Relaxed structures from a DFT study of the aqueous cleavage of the Si-Ge bond of SiH3-GeH3 (a cluster model of SiGe) by OH⁻; 3 further explicit waters

They can include metastable forms and fragments. Learned potentials proposed many of the starting structures.

The reactants' complex (1 Ge, 13 H, 4 O and 1 Si atoms, charge -1, singlet), relaxed in B3LYP-D4 in a continuum of water:
19
pbc="F F F"
Si -1.998 -0.358 -1.483
Ge -1.87 0.382 0.785
O 1.118 1.727 -1.4
O 2.092 -0.211 0.063
O 1.719 0.831 2.431
O 1.014 -2.579 0.132
H -2.258 0.793 -2.387
H -0.744 -1.027 -1.909
H -3.118 -1.326 -1.627
H -0.93 1.595 0.931
H -3.27 0.809 1.275
H -1.361 -0.741 1.708
H 0.502 -2.659 -0.685
H 0.829 1.209 2.377
H 3.041 -0.286 -0.114
H 1.877 0.425 1.512
H 1.5 0.97 -0.838
H 0.415 2.103 -0.851
H 1.441 -1.655 0.081

The products' complex (1 Ge, 13 H, 4 O and 1 Si atoms, charge -1, singlet), relaxed in B3LYP-D4 in a continuum of water:
19
pbc="F F F"
Si 0.143 1.461 -1.448
Ge -0.248 -2.704 -0.992
O -2.084 0.006 1.216
O 0.042 1.138 0.127
O 1.825 -0.38 1.36
O 0.291 3.092 1.898
H 1.162 0.62 -2.15
H 0.525 2.884 -1.718
H -1.148 1.237 -2.172
H -0.604 -4.135 -1.436
H -0.38 -2.599 0.539
H 1.199 -2.383 -1.403
H -1.206 -1.704 -1.659
H -1.282 0.424 0.78
H 1.475 -1.281 1.306
H 0.205 2.355 1.222
H 1.152 0.179 0.869
H -1.957 -0.945 1.088
H 0.889 2.736 2.571

An intermediate (1 Ge, 13 H, 4 O and 1 Si atoms, charge -1, singlet), relaxed in B3LYP-D4 in a continuum of water:
19
pbc="F F F"
Si 0.017 1.157 -0.816
Ge 2.038 2.841 -1.256
O -1.296 -0.039 -0.465
O -1.597 -0.845 2.088
O -0.563 -2.667 -0.949
O -0.366 -3.277 1.831
H -0.013 0.962 -2.291
H -0.712 2.329 -0.26
H 0.958 0.38 0.031
H 3.358 2.296 -1.942
H 1.784 4.098 -2.188
H 2.7 3.587 -0.023
H -2.151 0.174 -0.871
H -1.499 -0.494 1.16
H -1.16 -0.192 2.654
H -0.442 -2.981 -0.028
H -0.839 -1.726 -0.834
H -0.765 -2.39 2.018
H 0.549 -3.211 2.142

An intermediate (1 Ge, 13 H, 4 O and 1 Si atoms, charge -1, singlet), relaxed in B3LYP-D4 in a continuum of water:
19
pbc="F F F"
Si -1.884 -0.951 1.59
Ge 2.155 -1.075 0.567
O -1.728 0.335 0.557
O -0.591 -0.296 -1.956
O 0.44 1.862 0.767
O 0.551 2.229 -2.004
H -3.322 -1.311 1.62
H -1.425 -0.587 2.954
H -1.105 -2.121 1.115
H 1.539 -1.664 -0.802
H 3.668 -1.388 0.134
H 1.97 -2.458 1.356
H 0.167 -0.819 -1.63
H 0.125 1.343 -2.107
H -1.114 -0.125 -1.142
H 1.067 1.095 0.846
H -0.944 0.949 0.686
H 0.518 2.126 -0.181
H -0.089 2.859 -2.371
